Relaxed structures from a DFT study of Nb on W's site in free-standing monolayer WSe2 (2H) under 2% biaxial tension

They can include metastable forms and reference structures, such as a clean host or a free molecule. Learned potentials proposed many of the starting structures, and made any amorphous part.

A slab (NbSe72W35, charge +1), relaxed in HSE06:
108
Lattice="20.1177 0 0 -10.0589 17.4225 0 0 0 19" pbc="T T F"
Se -1.678 4.878 7.849
Se -8.331 16.42 7.832
Se 4.992 16.441 7.847
Se 3.362 1.937 7.861
Se 6.71 1.934 7.862
Se 10.057 1.939 7.861
Se 13.411 1.937 7.862
Se 16.77 1.929 7.882
Se -0.005 1.988 7.857
Se 5.031 4.846 7.863
Se 8.386 4.841 7.861
Se 11.734 4.838 7.865
Se 15.085 4.844 7.863
Se 1.683 4.854 7.863
Se -3.356 7.749 7.864
Se 6.705 7.741 7.862
Se 10.058 7.744 7.863
Se 13.414 7.744 7.86
Se 0.002 7.756 7.863
Se 3.358 7.751 7.859
Se -5.026 10.646 7.862
Se -1.671 10.649 7.86
Se 1.674 10.646 7.862
Se 5.024 10.645 7.86
Se 8.385 10.644 7.865
Se 11.736 10.64 7.861
Se -6.69 13.536 7.861
Se -3.347 13.545 7.861
Se 3.349 13.544 7.865
Se 6.691 13.533 7.859
Se 10.06 13.55 7.863
Se -0.002 13.551 7.861
Se 8.341 16.432 7.863
Se -5.014 16.455 7.864
Se -1.668 16.451 7.858
Se 1.667 16.451 7.865
W 3.365 0.003 9.5
W 10.056 0.004 9.503
W 13.402 0.001 9.503
W 1.688 2.916 9.501
W 5.035 2.908 9.501
W 8.382 2.907 9.502
W 11.735 2.899 9.503
W 15.087 2.908 9.503
W -1.677 2.974 9.501
W -3.354 5.812 9.503
W 0.001 5.821 9.502
W 3.356 5.822 9.502
W 6.711 5.805 9.502
W 10.059 5.81 9.503
W 13.41 5.812 9.503
W -5.031 8.714 9.503
W -1.678 8.719 9.503
W 1.682 8.714 9.503
W 5.031 8.715 9.503
W 8.379 8.708 9.503
W 11.739 8.706 9.503
W -3.345 11.61 9.503
W 0.001 11.618 9.504
W 3.348 11.609 9.504
W 6.698 11.604 9.503
W 10.065 11.617 9.502
W 13.413 11.605 9.502
W -8.366 14.497 9.501
W -5.018 14.514 9.501
W -1.676 14.518 9.503
W 1.672 14.512 9.504
W 5.024 14.52 9.503
W 8.363 14.494 9.502
Nb -10.006 17.406 9.499
W -3.335 17.418 9.502
W 6.643 17.381 9.502
Se 3.361 1.937 11.14
Se 6.709 1.934 11.141
Se 10.056 1.939 11.144
Se 13.411 1.937 11.144
Se 16.771 1.929 11.122
Se -0.004 1.986 11.144
Se 5.031 4.845 11.141
Se 8.386 4.84 11.144
Se 11.734 4.838 11.141
Se 15.085 4.844 11.143
Se 1.683 4.852 11.14
Se -3.356 7.749 11.142
Se 3.358 7.75 11.146
Se 6.705 7.74 11.144
Se 10.058 7.744 11.143
Se 13.414 7.744 11.146
Se 0.002 7.754 11.143
Se -5.026 10.647 11.143
Se -1.672 10.649 11.147
Se 1.674 10.646 11.145
Se 5.024 10.644 11.147
Se 8.385 10.644 11.14
Se 11.736 10.641 11.143
Se -6.691 13.537 11.142
Se -3.349 13.546 11.144
Se 3.35 13.545 11.142
Se 6.693 13.534 11.146
Se -0.003 13.551 11.145
Se 10.06 13.551 11.14
Se 8.343 16.433 11.138
Se -5.015 16.455 11.138
Se -1.669 16.452 11.147
Se 1.667 16.452 11.142
Se -1.677 4.877 11.156
Se -8.332 16.421 11.168
Se 4.993 16.441 11.158

A slab (NbSe72W35, net moment 1 μB), relaxed in HSE06:
108
Lattice="20.1177 0 0 -10.0589 17.4225 0 0 0 19" pbc="T T F"
Se -1.679 4.877 7.846
Se -8.331 16.425 7.83
Se 4.996 16.438 7.847
Se 3.359 1.937 7.861
Se 6.711 1.936 7.86
Se 10.057 1.936 7.86
Se 13.409 1.937 7.861
Se 16.774 1.93 7.881
Se -0.002 1.982 7.86
Se 5.031 4.841 7.863
Se 8.384 4.841 7.86
Se 11.736 4.839 7.863
Se 15.086 4.841 7.861
Se 1.685 4.854 7.861
Se 6.707 7.743 7.861
Se 10.059 7.742 7.86
Se 13.411 7.745 7.86
Se -3.354 7.75 7.862
Se 0.002 7.751 7.861
Se 3.355 7.75 7.857
Se -5.025 10.645 7.859
Se -1.675 10.65 7.859
Se 1.676 10.647 7.86
Se 5.025 10.642 7.857
Se 8.382 10.645 7.863
Se 11.738 10.643 7.861
Se -6.697 13.54 7.864
Se -3.348 13.548 7.859
Se -0.001 13.548 7.859
Se 3.347 13.545 7.862
Se 6.697 13.536 7.862
Se 10.061 13.545 7.862
Se 8.341 16.433 7.861
Se -5.015 16.452 7.864
Se -1.672 16.452 7.859
Se 1.67 16.452 7.863
W 3.367 0.002 9.5
W 6.718 -0.001 9.5
W 10.056 0 9.5
W 13.406 0 9.501
W 1.689 2.92 9.499
W 5.034 2.902 9.499
W 8.385 2.906 9.5
W 11.733 2.9 9.5
W 15.086 2.905 9.5
W -1.673 2.975 9.5
W -3.356 5.813 9.5
W -0.001 5.816 9.499
W 3.357 5.823 9.499
W 6.708 5.807 9.499
W 10.059 5.808 9.5
W 13.413 5.811 9.5
W -5.031 8.713 9.5
W -1.675 8.719 9.499
W 1.68 8.714 9.5
W 5.029 8.711 9.5
W 8.384 8.709 9.5
W 11.734 8.708 9.5
W -6.699 11.605 9.5
W -3.35 11.613 9.5
W 0 11.615 9.5
W 3.352 11.61 9.5
W 6.695 11.604 9.5
W 10.063 11.612 9.5
W -5.018 14.512 9.5
W -1.673 14.517 9.5
W 1.671 14.513 9.5
W 5.021 14.515 9.501
W 8.375 14.5 9.501
W 11.741 14.505 9.5
Nb -10.008 17.393 9.5
W 6.646 17.383 9.501
Se 3.359 1.937 11.138
Se 6.711 1.936 11.139
Se 10.057 1.936 11.14
Se 13.409 1.937 11.14
Se 16.774 1.931 11.12
Se -0.001 1.982 11.14
Se 5.031 4.841 11.136
Se 8.383 4.841 11.139
Se 11.735 4.839 11.137
Se 15.086 4.841 11.139
Se 1.685 4.854 11.138
Se 3.355 7.75 11.142
Se 6.707 7.742 11.138
Se 10.059 7.742 11.139
Se 13.411 7.745 11.14
Se -3.354 7.751 11.137
Se 0.002 7.751 11.138
Se -5.025 10.645 11.141
Se -1.675 10.649 11.141
Se 1.676 10.647 11.139
Se 5.025 10.641 11.143
Se 8.382 10.644 11.137
Se 11.738 10.642 11.139
Se -6.697 13.54 11.136
Se -3.347 13.547 11.14
Se -0.002 13.548 11.141
Se 3.347 13.544 11.139
Se 6.697 13.536 11.139
Se 10.061 13.545 11.139
Se 8.342 16.433 11.14
Se -5.015 16.452 11.136
Se -1.673 16.452 11.141
Se 1.669 16.452 11.138
Se -1.679 4.877 11.153
Se -8.33 16.425 11.17
Se 4.996 16.438 11.154

A slab (NbSe72W35, charge +2, net moment 1 μB), relaxed in HSE06:
108
Lattice="20.1177 0 0 -10.0589 17.4225 0 0 0 19" pbc="T T F"
Se 6.68 13.522 7.848
Se -8.326 16.416 7.85
Se 4.99 16.441 7.849
Se 3.361 1.942 7.861
Se 6.714 1.934 7.86
Se 10.054 1.936 7.857
Se 13.409 1.941 7.86
Se 16.772 1.931 7.872
Se -0.007 1.999 7.85
Se 5.03 4.842 7.86
Se 8.385 4.844 7.857
Se 11.737 4.837 7.859
Se 15.081 4.842 7.858
Se -1.68 4.881 7.851
Se 1.689 4.857 7.863
Se -3.352 7.749 7.86
Se 6.709 7.738 7.857
Se 10.056 7.741 7.86
Se 13.413 7.746 7.854
Se -0.001 7.754 7.858
Se 3.356 7.754 7.854
Se -5.026 10.641 7.859
Se 1.676 10.644 7.856
Se 5.021 10.638 7.859
Se 8.384 10.644 7.859
Se 11.739 10.638 7.859
Se -1.672 10.652 7.854
Se -6.675 13.53 7.85
Se -3.34 13.544 7.859
Se -0.004 13.547 7.856
Se 3.344 13.548 7.86
Se 10.057 13.552 7.871
Se 1.669 16.45 7.857
Se 8.337 16.43 7.871
Se -5.01 16.452 7.862
Se -1.667 16.455 7.854
Nb 0.044 0.019 9.5
W 3.372 0.004 9.501
W 10.062 0 9.5
W 13.398 0.003 9.5
W 1.682 2.915 9.501
W 5.039 2.904 9.501
W 8.384 2.911 9.5
W 11.728 2.899 9.5
W 15.096 2.904 9.5
W -1.681 2.97 9.5
W 0.004 5.821 9.5
W 3.36 5.83 9.501
W 6.707 5.804 9.5
W 10.063 5.805 9.5
W 13.41 5.817 9.5
W 16.754 5.812 9.5
W -5.029 8.708 9.5
W -1.676 8.725 9.5
W 1.677 8.712 9.5
W 5.034 8.706 9.5
W 8.378 8.713 9.5
W 11.737 8.703 9.5
W -6.702 11.61 9.5
W -3.347 11.607 9.5
W 0.004 11.613 9.5
W 3.345 11.613 9.5
W 6.699 11.601 9.5
W 10.064 11.613 9.5
W -8.336 14.478 9.5
W -5.013 14.511 9.5
W -1.671 14.523 9.5
W 1.666 14.514 9.5
W 5.026 14.512 9.5
W 8.33 14.487 9.5
W -3.337 17.416 9.5
W 6.646 17.392 9.5
Se 3.361 1.942 11.141
Se 6.715 1.933 11.142
Se 10.054 1.936 11.143
Se 13.409 1.941 11.14
Se 16.771 1.931 11.128
Se 5.03 4.843 11.141
Se 8.386 4.844 11.144
Se 11.737 4.837 11.141
Se 15.081 4.842 11.142
Se 1.688 4.857 11.139
Se -3.352 7.749 11.141
Se 6.709 7.738 11.144
Se 10.056 7.741 11.141
Se 13.413 7.746 11.146
Se -0.001 7.754 11.143
Se 3.356 7.755 11.147
Se -5.026 10.641 11.142
Se 1.676 10.645 11.145
Se 5.021 10.639 11.142
Se 8.384 10.645 11.142
Se 11.739 10.638 11.141
Se -1.672 10.652 11.146
Se -3.34 13.544 11.142
Se -0.004 13.547 11.144
Se 3.344 13.548 11.14
Se 10.057 13.552 11.129
Se 1.669 16.45 11.143
Se 8.337 16.43 11.13
Se -5.01 16.452 11.14
Se -1.667 16.455 11.146
Se -0.008 1.999 11.151
Se -1.681 4.881 11.15
Se -6.675 13.53 11.151
Se 6.68 13.522 11.152
Se -8.326 16.416 11.151
Se 4.99 16.441 11.151

A slab (NbSe72W35, charge -1), relaxed in r2SCAN+rVV10:
108
Lattice="20.191 0 0 -10.0955 17.4859 0 0 0 19" pbc="T T F"
Se 0.002 1.985 7.839
Se -8.37 16.492 7.842
Se 8.381 16.493 7.837
Se 3.364 1.939 7.867
Se 6.73 1.941 7.863
Se 10.094 1.942 7.858
Se 13.46 1.943 7.855
Se 16.83 1.942 7.859
Se -1.686 4.87 7.857
Se 1.685 4.867 7.861
Se 5.046 4.856 7.863
Se 8.411 4.857 7.861
Se 11.777 4.858 7.858
Se 15.143 4.859 7.857
Se -3.365 7.777 7.857
Se 0 7.775 7.858
Se 3.364 7.774 7.859
Se 6.728 7.771 7.861
Se 10.094 7.772 7.859
Se 13.46 7.773 7.859
Se -5.044 10.684 7.857
Se -1.681 10.685 7.857
Se 1.681 10.684 7.856
Se 5.043 10.682 7.855
Se 8.412 10.686 7.86
Se 11.779 10.686 7.861
Se -6.719 13.591 7.86
Se -3.36 13.597 7.859
Se 0 13.597 7.855
Se 3.361 13.596 7.854
Se 6.723 13.591 7.855
Se 10.098 13.603 7.862
Se -5.033 16.51 7.861
Se -1.679 16.511 7.857
Se 1.678 16.511 7.853
Se 5.037 16.511 7.852
Nb 0.003 0 9.5
W -1.684 2.932 9.499
W 1.685 2.93 9.503
W 5.048 2.913 9.504
W 8.414 2.914 9.502
W 11.777 2.914 9.497
W 15.144 2.914 9.496
W -3.368 5.838 9.499
W -0.001 5.837 9.501
W 3.366 5.837 9.503
W 6.729 5.828 9.503
W 10.094 5.829 9.5
W 13.46 5.829 9.498
W -5.046 8.744 9.5
W -1.682 8.746 9.5
W 1.681 8.745 9.5
W 5.044 8.744 9.501
W 8.412 8.743 9.501
W 11.777 8.743 9.5
W -6.722 11.65 9.501
W -3.362 11.654 9.5
W 0.001 11.656 9.499
W 3.362 11.655 9.497
W 6.721 11.651 9.498
W 10.095 11.659 9.5
W -8.397 14.559 9.502
W -5.038 14.566 9.503
W -1.678 14.568 9.5
W 1.68 14.569 9.496
W 5.04 14.568 9.495
W 8.402 14.56 9.497
W -6.71 17.477 9.504
W -3.354 17.481 9.503
W 0.001 17.483 9.498
W 3.357 17.482 9.494
W 6.714 17.478 9.495
Se 3.363 1.94 11.141
Se 6.732 1.941 11.143
Se 10.097 1.941 11.14
Se 13.461 1.941 11.136
Se 16.828 1.94 11.133
Se -1.688 4.869 11.141
Se 1.684 4.868 11.144
Se 5.046 4.857 11.144
Se 8.413 4.857 11.142
Se 11.778 4.856 11.139
Se 15.143 4.857 11.138
Se -3.366 7.775 11.142
Se -0.001 7.776 11.143
Se 3.364 7.776 11.144
Se 6.728 7.772 11.142
Se 10.094 7.772 11.142
Se 13.46 7.771 11.14
Se -5.043 10.683 11.144
Se -1.68 10.686 11.142
Se 1.682 10.687 11.141
Se 5.043 10.685 11.142
Se 8.41 10.687 11.14
Se 11.778 10.686 11.141
Se -6.72 13.59 11.144
Se -3.358 13.596 11.143
Se 0.003 13.598 11.141
Se 3.362 13.598 11.138
Se 6.721 13.593 11.138
Se 10.095 13.604 11.138
Se -5.032 16.509 11.146
Se -1.675 16.51 11.143
Se 1.681 16.511 11.138
Se 5.037 16.511 11.137
Se -0.002 1.984 11.162
Se -8.373 16.491 11.163
Se 8.377 16.493 11.157

A slab (NbSe72W35, charge -1), relaxed in HSE06:
108
Lattice="20.1177 0 0 -10.0589 17.4225 0 0 0 19" pbc="T T F"
Se 0.001 1.976 7.844
Se -8.346 16.434 7.845
Se 8.349 16.434 7.843
Se 3.352 1.934 7.868
Se 6.706 1.935 7.864
Se 10.059 1.935 7.862
Se 13.412 1.935 7.861
Se 16.769 1.935 7.865
Se 5.029 4.84 7.865
Se 8.382 4.84 7.863
Se 11.735 4.84 7.862
Se 15.089 4.841 7.862
Se -1.679 4.851 7.861
Se 1.68 4.85 7.863
Se -3.352 7.748 7.86
Se 0.001 7.747 7.861
Se 3.353 7.747 7.861
Se 6.705 7.743 7.864
Se 10.059 7.744 7.863
Se 13.412 7.744 7.863
Se -5.025 10.645 7.86
Se -1.675 10.647 7.86
Se 1.676 10.647 7.86
Se 5.026 10.644 7.86
Se 8.382 10.647 7.863
Se 11.736 10.647 7.864
Se -6.697 13.542 7.862
Se -3.349 13.548 7.861
Se 0 13.549 7.859
Se 3.35 13.548 7.859
Se 6.699 13.542 7.86
Se 10.06 13.554 7.866
Se -5.018 16.451 7.863
Se -1.673 16.452 7.86
Se 1.673 16.452 7.858
Se 5.019 16.451 7.858
Nb 0.001 0 9.5
W -1.679 2.921 9.499
W 1.68 2.92 9.501
W 5.03 2.904 9.502
W 8.384 2.903 9.5
W 11.735 2.903 9.498
W 15.089 2.904 9.497
W -3.355 5.817 9.499
W 0 5.816 9.5
W 3.354 5.816 9.501
W 6.706 5.808 9.501
W 10.059 5.808 9.5
W 13.412 5.808 9.499
W -5.027 8.713 9.499
W -1.676 8.714 9.499
W 1.676 8.714 9.5
W 5.027 8.713 9.5
W 8.382 8.711 9.5
W 11.736 8.711 9.5
W -6.698 11.609 9.5
W -3.349 11.613 9.499
W 0.001 11.615 9.498
W 3.35 11.613 9.498
W 6.698 11.609 9.499
W 10.059 11.615 9.5
W -8.369 14.507 9.501
W -5.021 14.514 9.5
W -1.672 14.516 9.499
W 1.674 14.516 9.497
W 5.022 14.514 9.497
W 8.37 14.507 9.499
W -6.688 17.417 9.502
W -3.343 17.419 9.5
W 0.001 17.42 9.498
W 3.345 17.419 9.497
W 6.69 17.416 9.497
Se 3.351 1.934 11.135
Se 6.708 1.934 11.137
Se 10.06 1.934 11.136
Se 13.412 1.934 11.134
Se 16.767 1.934 11.131
Se 5.029 4.84 11.138
Se 8.383 4.839 11.137
Se 11.736 4.839 11.136
Se 15.089 4.84 11.135
Se -1.68 4.851 11.137
Se 1.679 4.851 11.139
Se -3.352 7.748 11.138
Se 0 7.748 11.138
Se 3.352 7.748 11.139
Se 6.705 7.744 11.137
Se 10.059 7.744 11.137
Se 13.413 7.743 11.136
Se -5.025 10.645 11.139
Se -1.674 10.648 11.137
Se 1.676 10.648 11.137
Se 5.025 10.646 11.138
Se 8.381 10.648 11.136
Se 11.736 10.647 11.137
Se -6.697 13.542 11.139
Se -3.347 13.548 11.138
Se 0.002 13.549 11.137
Se 3.35 13.549 11.136
Se 6.697 13.543 11.136
Se 10.059 13.554 11.134
Se -5.017 16.451 11.139
Se -1.671 16.451 11.138
Se 1.674 16.451 11.136
Se 5.018 16.451 11.135
Se -0.001 1.976 11.157
Se -8.346 16.434 11.157
Se 8.347 16.434 11.155

A slab (NbSe72W35, charge -2, net moment 1 μB), relaxed in r2SCAN+rVV10:
108
Lattice="20.191 0 0 -10.0955 17.4859 0 0 0 19" pbc="T T F"
Se 0.001 1.985 7.842
Se -8.372 16.492 7.842
Se 8.38 16.495 7.839
Se 3.364 1.94 7.868
Se 6.73 1.941 7.866
Se 10.095 1.942 7.862
Se 13.462 1.943 7.861
Se 16.83 1.942 7.862
Se -1.685 4.869 7.861
Se 1.685 4.867 7.863
Se 5.046 4.855 7.866
Se 8.412 4.857 7.864
Se 11.777 4.858 7.862
Se 15.144 4.858 7.862
Se -3.367 7.776 7.86
Se -0.001 7.774 7.862
Se 3.365 7.773 7.862
Se 6.728 7.771 7.864
Se 10.094 7.772 7.862
Se 13.459 7.773 7.863
Se -5.045 10.684 7.861
Se -1.682 10.686 7.862
Se 1.681 10.685 7.861
Se 5.044 10.682 7.859
Se 8.412 10.687 7.863
Se 11.777 10.687 7.864
Se -6.72 13.592 7.862
Se -3.362 13.597 7.862
Se 0 13.597 7.86
Se 3.362 13.597 7.859
Se 6.723 13.593 7.858
Se 10.097 13.604 7.863
Se -5.034 16.51 7.862
Se -1.678 16.512 7.861
Se 1.679 16.513 7.858
Se 5.038 16.512 7.857
Nb 0.003 0 9.5
W -1.685 2.93 9.5
W 1.687 2.929 9.503
W 5.046 2.911 9.504
W 8.414 2.914 9.502
W 11.778 2.915 9.499
W 15.146 2.913 9.498
W -3.366 5.838 9.5
W -0.001 5.835 9.502
W 3.364 5.836 9.503
W 6.729 5.827 9.503
W 10.094 5.829 9.501
W 13.46 5.829 9.5
W -5.047 8.744 9.501
W -1.684 8.745 9.501
W 1.682 8.744 9.501
W 5.045 8.744 9.501
W 8.412 8.743 9.501
W 11.776 8.743 9.501
W -6.723 11.653 9.501
W -3.363 11.654 9.501
W 0 11.656 9.5
W 3.363 11.655 9.499
W 6.722 11.653 9.499
W 10.094 11.661 9.5
W -8.398 14.56 9.501
W -5.04 14.567 9.502
W -1.678 14.57 9.501
W 1.681 14.57 9.498
W 5.042 14.569 9.497
W 8.401 14.561 9.498
W -6.711 17.479 9.503
W -3.355 17.48 9.503
W 0.002 17.484 9.5
W 3.359 17.482 9.497
W 6.715 17.481 9.497
Se 3.363 1.939 11.139
Se 6.731 1.941 11.14
Se 10.097 1.942 11.138
Se 13.462 1.942 11.135
Se 16.829 1.94 11.134
Se -1.687 4.868 11.141
Se 1.684 4.867 11.142
Se 5.046 4.856 11.141
Se 8.413 4.857 11.141
Se 11.778 4.857 11.139
Se 15.144 4.856 11.137
Se -3.367 7.775 11.141
Se -0.001 7.774 11.141
Se 3.365 7.775 11.142
Se 6.729 7.772 11.139
Se 10.094 7.772 11.14
Se 13.46 7.772 11.138
Se -5.045 10.683 11.141
Se -1.681 10.686 11.14
Se 1.682 10.686 11.139
Se 5.044 10.684 11.14
Se 8.411 10.688 11.137
Se 11.777 10.688 11.138
Se -6.721 13.592 11.141
Se -3.36 13.597 11.14
Se 0.002 13.598 11.139
Se 3.363 13.599 11.137
Se 6.722 13.594 11.137
Se 10.095 13.605 11.137
Se -5.034 16.51 11.143
Se -1.675 16.511 11.141
Se 1.681 16.512 11.138
Se 5.038 16.512 11.137
Se -0.001 1.983 11.16
Se -8.374 16.492 11.161
Se 8.378 16.494 11.157

A slab (NbSe72W35, charge +1), relaxed in rev-vdW-DF2:
108
Lattice="20.2228 0 0 -10.1114 17.5135 0 0 0 19" pbc="T T F"
Se 6.749 1.943 7.838
Se 10.108 1.944 7.839
Se 13.482 1.95 7.84
Se -0.005 1.985 7.83
Se 3.373 1.952 7.841
Se -1.688 4.893 7.828
Se 1.694 4.876 7.842
Se 5.054 4.863 7.844
Se 8.428 4.869 7.839
Se 11.8 4.863 7.842
Se 15.164 4.863 7.84
Se -3.367 7.786 7.841
Se -0.001 7.787 7.841
Se 3.372 7.793 7.836
Se 6.745 7.782 7.84
Se 10.109 7.781 7.839
Se 13.482 7.788 7.839
Se -5.054 10.699 7.838
Se -1.683 10.708 7.838
Se 1.688 10.701 7.84
Se 5.048 10.696 7.836
Se 8.426 10.705 7.844
Se 11.803 10.697 7.838
Se -6.734 13.617 7.845
Se -3.361 13.616 7.835
Se -0.004 13.617 7.838
Se 3.367 13.621 7.841
Se 6.736 13.608 7.842
Se 10.107 13.617 7.841
Se -8.383 16.516 7.813
Se -5.048 16.537 7.846
Se -1.68 16.541 7.838
Se 1.685 16.537 7.841
Se 5.029 16.528 7.828
Se 8.388 16.525 7.83
Se 16.866 1.938 7.856
W 3.376 0.008 9.5
W 6.749 -0.002 9.499
W 13.48 0.004 9.5
W 1.688 2.928 9.5
W 5.066 2.911 9.5
W 8.427 2.925 9.499
W 11.791 2.914 9.499
W 15.173 2.915 9.5
W -1.68 2.975 9.5
W 0 5.841 9.5
W 6.74 5.836 9.5
W 10.116 5.836 9.499
W 13.484 5.845 9.499
W 16.848 5.837 9.499
W 3.374 5.858 9.5
W -5.052 8.755 9.499
W -1.684 8.768 9.499
W 1.685 8.756 9.5
W 5.058 8.755 9.5
W 8.428 8.759 9.499
W 11.792 8.753 9.499
W -6.735 11.67 9.499
W -3.371 11.674 9.499
W 0.004 11.673 9.499
W 3.371 11.676 9.5
W 6.725 11.663 9.5
W 10.123 11.671 9.5
W -5.035 14.583 9.499
W -1.683 14.596 9.499
W 1.676 14.588 9.499
W 5.053 14.593 9.5
W 8.419 14.588 9.5
W 11.793 14.586 9.5
Nb -10.081 17.495 9.5
W 0.003 17.511 9.499
W 6.695 17.48 9.5
Se 16.865 1.938 11.144
Se 6.749 1.943 11.161
Se 10.108 1.944 11.159
Se -0.006 1.986 11.17
Se 3.373 1.952 11.159
Se 13.481 1.95 11.159
Se -1.688 4.894 11.171
Se 1.694 4.876 11.158
Se 5.054 4.863 11.156
Se 8.428 4.869 11.16
Se 11.8 4.863 11.157
Se 15.163 4.863 11.159
Se -3.367 7.786 11.157
Se -0.002 7.788 11.158
Se 3.372 7.794 11.164
Se 6.745 7.782 11.159
Se 10.109 7.781 11.159
Se 13.482 7.788 11.159
Se -5.053 10.699 11.16
Se -1.683 10.708 11.161
Se 1.688 10.701 11.159
Se 5.048 10.696 11.164
Se 8.427 10.705 11.156
Se 11.803 10.697 11.161
Se -6.734 13.617 11.153
Se -3.361 13.616 11.163
Se -0.004 13.617 11.161
Se 3.366 13.621 11.158
Se 6.736 13.608 11.158
Se 10.108 13.616 11.159
Se -8.382 16.515 11.187
Se -5.048 16.537 11.154
Se -1.68 16.541 11.16
Se 1.684 16.537 11.158
Se 5.029 16.529 11.172
Se 8.388 16.525 11.171

A slab (NbSe72W35, net moment 1 μB), relaxed in rev-vdW-DF2:
108
Lattice="20.2228 0 0 -10.1114 17.5135 0 0 0 19" pbc="T T F"
Se 3.37 1.948 7.844
Se 6.745 1.944 7.841
Se 10.11 1.944 7.842
Se 13.483 1.947 7.842
Se -0.002 1.985 7.827
Se -1.687 4.885 7.834
Se 1.691 4.876 7.842
Se 5.054 4.864 7.845
Se 8.427 4.866 7.842
Se 11.799 4.863 7.843
Se 15.167 4.864 7.842
Se -3.368 7.787 7.842
Se -0.001 7.788 7.842
Se 3.371 7.791 7.839
Se 6.742 7.783 7.842
Se 10.11 7.782 7.842
Se 13.483 7.786 7.842
Se -5.052 10.7 7.84
Se -1.684 10.706 7.84
Se 1.686 10.703 7.841
Se 5.05 10.699 7.838
Se 8.426 10.704 7.844
Se 11.8 10.7 7.841
Se -6.733 13.615 7.844
Se -3.364 13.618 7.839
Se -0.002 13.619 7.84
Se 3.367 13.62 7.842
Se 6.734 13.611 7.842
Se 10.11 13.621 7.844
Se -8.386 16.517 7.817
Se -5.046 16.537 7.844
Se -1.681 16.539 7.84
Se 1.683 16.537 7.842
Se 5.037 16.532 7.833
Se 8.391 16.523 7.827
Se 16.863 1.94 7.853
W 3.379 -0.001 9.5
W 13.478 -0.001 9.5
W 1.689 2.933 9.5
W 5.06 2.914 9.5
W 8.427 2.921 9.5
W 11.794 2.915 9.5
W 15.17 2.917 9.5
W -1.681 2.958 9.5
W -3.372 5.841 9.5
W -0.001 5.843 9.5
W 6.741 5.837 9.5
W 10.113 5.837 9.5
W 13.484 5.841 9.5
W 3.372 5.853 9.5
W -5.053 8.757 9.5
W -1.684 8.764 9.5
W 1.685 8.759 9.5
W 5.055 8.757 9.5
W 8.426 8.757 9.5
W 11.795 8.755 9.5
W -6.735 11.669 9.5
W -3.368 11.674 9.5
W 0.002 11.675 9.5
W 3.369 11.675 9.5
W 6.729 11.667 9.5
W 10.117 11.674 9.5
W -8.421 14.587 9.5
W -5.042 14.587 9.5
W -1.683 14.594 9.5
W 1.679 14.59 9.5
W 5.051 14.593 9.5
W 8.416 14.584 9.5
Nb -10.094 17.503 9.5
W -3.362 17.511 9.5
W 0.002 17.511 9.5
W 6.71 17.49 9.5
Se 16.862 1.94 11.147
Se 3.37 1.948 11.156
Se 6.745 1.944 11.159
Se 10.11 1.944 11.158
Se 13.483 1.947 11.157
Se -0.002 1.985 11.173
Se -1.688 4.885 11.166
Se 1.691 4.876 11.158
Se 5.054 4.864 11.156
Se 8.427 4.866 11.158
Se 11.799 4.863 11.156
Se 15.167 4.864 11.157
Se -3.369 7.787 11.158
Se -0.001 7.788 11.158
Se 3.371 7.791 11.161
Se 6.742 7.783 11.158
Se 10.11 7.783 11.158
Se 13.483 7.786 11.158
Se -5.052 10.7 11.159
Se -1.684 10.706 11.16
Se 1.685 10.703 11.159
Se 5.05 10.699 11.161
Se 8.426 10.704 11.155
Se 11.8 10.7 11.159
Se -6.733 13.615 11.156
Se -3.364 13.618 11.161
Se -0.002 13.619 11.159
Se 3.367 13.62 11.158
Se 6.734 13.611 11.158
Se 10.109 13.621 11.156
Se -8.386 16.517 11.183
Se -5.046 16.537 11.156
Se -1.681 16.539 11.159
Se 1.683 16.537 11.158
Se 5.037 16.532 11.166
Se 8.391 16.523 11.173
